Relaxed surfaces of Ti2ZrN (P63/mmc)

Miller indices refer to the conventional cell with roughly a = 3.1 Å, c = 14.8 Å. A slab's termination, or an adsorbate's site, needn't be the most stable one. Unless it was free, the lattice is the bulk crystal's, which may come from another functional.

A (0001) slab (2 N, 4 Ti and 2 Zr atoms), relaxed in r2SCAN with the first 4 atoms held:
8
Lattice="3.0274 0 0 -1.5137 2.6218 0 0 0 27.4888" pbc="T T F"
Zr 1.514 0.874 6.3
Ti 0 1.748 8.865
N 0 0 10.03
Ti 1.514 0.874 11.179
Zr 0 1.748 13.804
Ti 1.514 0.874 16.457
N 0 0 17.613
Ti 0 1.748 18.716

A (0001) slab with F added as an adsorbate (1 F, 8 N, 16 Ti and 8 Zr atoms), relaxed in r2SCAN with the first 16 atoms held:
33
Lattice="6.0549 0 0 -3.0274 5.2437 0 0 0 27.4888" pbc="T T F"
Ti 0 1.748 6.265
Ti 3.027 1.748 6.265
Ti -1.514 4.37 6.265
Ti 1.514 4.37 6.265
N 0 0 7.367
N 3.027 0 7.367
N -1.514 2.622 7.367
N 1.514 2.622 7.367
Ti 1.514 0.874 8.525
Ti 4.541 0.874 8.525
Ti 0 3.496 8.525
Ti 3.027 3.496 8.525
Zr 0 1.748 11.179
Zr 3.027 1.748 11.179
Zr -1.514 4.37 11.179
Zr 1.514 4.37 11.179
Ti 1.522 0.879 13.804
Ti 4.533 0.879 13.804
Ti 0 3.496 13.785
Ti 3.027 3.487 13.804
N 0 0 14.95
N -1.512 2.623 14.967
N 1.512 2.623 14.967
N 0 5.242 14.967
Ti 0 1.739 16.099
Ti -1.521 4.374 16.099
Ti 1.521 4.374 16.099
Ti 3.027 1.748 16.192
Zr 0 3.496 18.508
Zr 1.531 0.884 18.75
Zr 4.524 0.884 18.75
Zr 3.027 3.476 18.75
F 0 0 20.126
